Relaxed crystal structures

SmEuIr4 (F-43m), relaxed in r2SCAN:
{"group": "F-43m", "cell": {"a": 7.604}, "sites": [["Sm", "4a", 0, 0, 0], ["Eu", "4c", 0.25, 0.25, 0.25], ["Ir", "16e", 0.6251, 0.6251, 0.6251]]}

Eu3Ir4Ge4 (I-43m), relaxed in r2SCAN:
{"group": "I-43m", "cell": {"a": 7.648}, "sites": [["Eu", "6b", 0, 0.5, 0.5], ["Ir", "8c", 0.1323, 0.1323, 0.1323], ["Ge", "8c", 0.3116, 0.3116, 0.3116]]}

Eu2Ni2Ir (Immm), relaxed in r2SCAN:
{"group": "Immm", "cell": {"a": 4.333, "b": 4.951, "c": 8.91}, "sites": [["Eu", "4i", 0, 0, 0.3044], ["Ni", "4g", 0, 0.2483, 0], ["Ir", "2b", 0, 0.5, 0.5]]}

EuIr2Al2 (P4/nmm), relaxed in r2SCAN:
{"group": "P4/nmm", "origin": 2, "cell": {"a": 4.265, "c": 10.107}, "sites": [["Eu", "2c", 0.25, 0.25, 0.2403], ["Ir", "2a", 0.75, 0.25, 0], ["Ir", "2c", 0.25, 0.25, 0.6304], ["Al", "2b", 0.75, 0.25, 0.5], ["Al", "2c", 0.25, 0.25, 0.8793]]}
